Relaxed structures: Fm-3m HoAs(100) on P3121 Te(10-10)

10 cells of HoAs(100) on 6 of Te(10-10), with [01-3] along [1-210]; the film is strained by −2.0% and −2.1% in the plane and +0.7% along its normal. The learned potential PET-MAD placed the film on the substrate, for up to three pairs of terminations. DFT then relaxed up to 6 Å on each side of the interface, with the rest of the substrate held and the rest of the film rigid, and the same atoms of each slab alone.

The interface (40 As, 40 Ho and 108 Te atoms), relaxed in r2SCAN+rVV10:
188
Lattice="8.9331 0 0 0 17.851 0 0 0 48" pbc="T T F"
Te 2.749 5.838 7.403
Te 7.215 5.838 7.403
Te 2.749 11.788 7.403
Te 7.215 11.788 7.403
Te 2.749 17.738 7.403
Te 7.215 17.738 7.403
Te 1.069 1.902 8.316
Te 5.535 1.902 8.316
Te 1.069 7.852 8.316
Te 5.535 7.852 8.316
Te 1.069 13.802 8.316
Te 5.535 13.802 8.316
Te 2.817 3.876 9.428
Te 7.284 3.876 9.428
Te 2.817 9.826 9.428
Te 7.284 9.826 9.428
Te 2.817 15.777 9.428
Te 7.284 15.777 9.428
Te 0.573 5.936 11.323
Te 5.039 5.936 11.323
Te 0.573 11.886 11.323
Te 5.039 11.886 11.323
Te 0.573 17.837 11.323
Te 5.039 17.837 11.323
Te 3.282 1.983 12.337
Te 7.748 1.983 12.337
Te 3.282 7.934 12.337
Te 7.748 7.934 12.337
Te 3.282 13.884 12.337
Te 7.748 13.884 12.337
Te 0.592 3.967 13.363
Te 5.059 3.967 13.363
Te 0.592 9.917 13.363
Te 5.059 9.917 13.363
Te 0.592 15.868 13.363
Te 5.059 15.868 13.363
Te 2.826 0 15.179
Te 7.292 0 15.179
Te 2.826 5.95 15.179
Te 7.292 5.95 15.179
Te 2.826 11.901 15.179
Te 7.292 11.901 15.179
Te 1.048 1.983 16.205
Te 5.515 1.983 16.205
Te 1.048 7.934 16.205
Te 5.515 7.934 16.205
Te 1.048 13.884 16.205
Te 5.515 13.884 16.205
Te 2.826 3.967 17.231
Te 7.292 3.967 17.231
Te 2.826 9.917 17.231
Te 7.292 9.917 17.231
Te 2.826 15.868 17.231
Te 7.292 15.868 17.231
Te 0.592 0 19.047
Te 5.059 0 19.047
Te 0.592 5.95 19.047
Te 5.059 5.95 19.047
Te 0.592 11.901 19.047
Te 5.059 11.901 19.047
Te 3.282 1.983 20.073
Te 7.748 1.983 20.073
Te 3.282 7.934 20.073
Te 7.748 7.934 20.073
Te 3.282 13.884 20.073
Te 7.748 13.884 20.073
Te 0.592 3.967 21.099
Te 5.059 3.967 21.099
Te 0.592 9.917 21.099
Te 5.059 9.917 21.099
Te 0.592 15.868 21.099
Te 5.059 15.868 21.099
Te 2.826 0 22.915
Te 7.292 0 22.915
Te 2.826 5.95 22.915
Te 7.292 5.95 22.915
Te 2.826 11.901 22.915
Te 7.292 11.901 22.915
Te 1.048 1.983 23.941
Te 5.515 1.983 23.941
Te 1.048 7.934 23.941
Te 5.515 7.934 23.941
Te 1.048 13.884 23.941
Te 5.515 13.884 23.941
Te 2.815 3.955 24.898
Te 7.269 3.977 24.916
Te 2.785 9.932 24.935
Te 7.268 9.963 24.972
Te 2.719 15.911 24.982
Te 7.182 15.903 25.001
Te 0.373 12.159 26.719
Te 4.351 6.496 26.854
Te 4.834 12.039 26.95
Te 3.046 1.157 27.046
Te 8.833 6.298 27.285
Te 7.8 0.366 27.402
Te 7.164 13.736 27.798
Te 6.258 8.142 28.026
Te 0.707 2.262 28.202
Te 5.206 2.74 28.379
Te 1.429 8.384 28.408
Te 4.015 14.468 28.411
Te 3.283 4.733 28.785
Te 4.383 10.108 28.926
Te 8.568 10.536 28.919
Te 8.729 16.068 29.107
Te 7.419 4.71 29.425
Te 3.831 17.3 29.482
Ho 3.554 13.836 31.615
Ho 5.269 1.384 31.663
As 4.401 7.665 31.742
As 6.232 12.984 31.746
As 0.874 14.726 31.726
Ho 1.701 17.479 31.731
As 7.956 0.546 31.769
As 2.62 2.321 31.781
Ho 8.894 3.183 31.792
As 0.845 5.876 31.808
Ho 7.06 6.742 31.801
Ho 1.718 8.519 31.78
As 7.954 9.379 31.828
As 2.613 11.204 31.778
Ho 8.879 12.059 31.799
Ho 7.139 15.674 31.762
As 6.154 4.037 31.891
Ho 3.488 5.006 31.884
Ho 5.307 10.345 31.878
As 4.444 16.497 31.957
Ho 7.974 0.514 34.634
Ho 2.627 2.291 34.645
Ho 2.623 11.234 34.647
Ho 6.19 13.019 34.638
Ho 0.84 14.796 34.634
As 5.299 1.405 34.668
As 8.878 3.19 34.697
Ho 6.206 4.075 34.698
As 3.522 4.977 34.73
Ho 0.83 5.869 34.662
As 7.083 6.758 34.692
Ho 4.402 7.66 34.654
As 1.728 8.552 34.694
Ho 7.988 9.437 34.677
As 5.301 10.335 34.725
As 8.875 12.115 34.687
As 3.517 13.906 34.656
As 7.092 15.689 34.676
Ho 4.396 16.589 34.718
As 1.722 17.468 34.666
As 7.981 0.515 37.548
As 2.622 2.3 37.548
As 6.195 4.085 37.548
As 0.835 5.871 37.548
As 4.408 7.656 37.548
As 7.981 9.441 37.548
As 2.622 11.226 37.548
As 6.195 13.011 37.548
As 0.835 14.796 37.548
As 4.408 16.581 37.548
Ho 5.302 1.41 37.58
Ho 8.876 3.195 37.58
Ho 3.516 4.98 37.58
Ho 7.089 6.765 37.58
Ho 1.729 8.55 37.58
Ho 5.302 10.335 37.58
Ho 8.876 12.12 37.58
Ho 3.516 13.905 37.58
Ho 7.089 15.69 37.58
Ho 1.729 17.476 37.58
Ho 7.98 0.515 40.392
Ho 2.62 2.3 40.392
Ho 6.194 4.085 40.392
Ho 0.834 5.87 40.392
Ho 4.407 7.656 40.392
Ho 7.98 9.441 40.392
Ho 2.62 11.226 40.392
Ho 6.194 13.011 40.392
Ho 0.834 14.796 40.392
Ho 4.407 16.581 40.392
As 5.301 1.408 40.553
As 8.875 3.193 40.553
As 3.515 4.978 40.553
As 7.088 6.763 40.553
As 1.728 8.548 40.553
As 5.301 10.333 40.553
As 8.875 12.118 40.553
As 3.515 13.903 40.553
As 7.088 15.688 40.553
As 1.728 17.474 40.553

The strained slab of Fm-3m HoAs(100) alone (40 As and 40 Ho atoms), relaxed in r2SCAN+rVV10:
80
Lattice="8.9331 0 0 0 17.851 0 0 0 22.4" pbc="T T F"
As 7.974 0.511 6.801
As 2.614 2.296 6.801
As 6.187 4.081 6.801
As 0.827 5.866 6.801
As 4.401 7.651 6.801
As 7.974 9.436 6.801
As 2.614 11.222 6.801
As 6.187 13.007 6.801
As 0.827 14.792 6.801
As 4.401 16.577 6.801
Ho 5.294 1.404 6.974
Ho 8.867 3.189 6.974
Ho 3.507 4.974 6.974
Ho 7.08 6.759 6.974
Ho 1.72 8.544 6.974
Ho 5.294 10.329 6.974
Ho 8.867 12.114 6.974
Ho 3.507 13.899 6.974
Ho 7.08 15.684 6.974
Ho 1.72 17.47 6.974
Ho 7.974 0.51 9.747
Ho 2.614 2.295 9.747
Ho 6.187 4.08 9.747
Ho 0.827 5.865 9.747
Ho 4.401 7.651 9.747
Ho 7.974 9.436 9.747
Ho 2.614 11.221 9.747
Ho 6.187 13.006 9.747
Ho 0.827 14.791 9.747
Ho 4.401 16.576 9.747
As 5.294 1.403 9.789
As 8.867 3.188 9.789
As 3.507 4.973 9.789
As 7.08 6.758 9.789
As 1.721 8.543 9.789
As 5.294 10.328 9.789
As 8.867 12.113 9.789
As 3.507 13.898 9.789
As 7.08 15.683 9.789
As 1.721 17.468 9.789
As 7.973 0.508 12.644
As 2.614 2.293 12.644
As 6.187 4.078 12.644
As 0.827 5.863 12.644
As 4.4 7.648 12.644
As 7.973 9.433 12.644
As 2.614 11.219 12.644
As 6.187 13.004 12.644
As 0.827 14.789 12.644
As 4.4 16.574 12.644
Ho 5.294 1.402 12.675
Ho 8.868 3.187 12.675
Ho 3.508 4.972 12.675
Ho 7.081 6.758 12.675
Ho 1.721 8.543 12.675
Ho 5.294 10.328 12.675
Ho 8.868 12.113 12.675
Ho 3.508 13.898 12.675
Ho 7.081 15.683 12.675
Ho 1.721 17.468 12.675
Ho 7.972 0.508 15.488
Ho 2.612 2.293 15.488
Ho 6.186 4.078 15.488
Ho 0.826 5.863 15.488
Ho 4.399 7.648 15.488
Ho 7.972 9.433 15.488
Ho 2.612 11.218 15.488
Ho 6.186 13.003 15.488
Ho 0.826 14.789 15.488
Ho 4.399 16.574 15.488
As 5.293 1.4 15.648
As 8.867 3.185 15.648
As 3.507 4.97 15.648
As 7.08 6.756 15.648
As 1.72 8.541 15.648
As 5.293 10.326 15.648
As 8.867 12.111 15.648
As 3.507 13.896 15.648
As 7.08 15.681 15.648
As 1.72 17.466 15.648
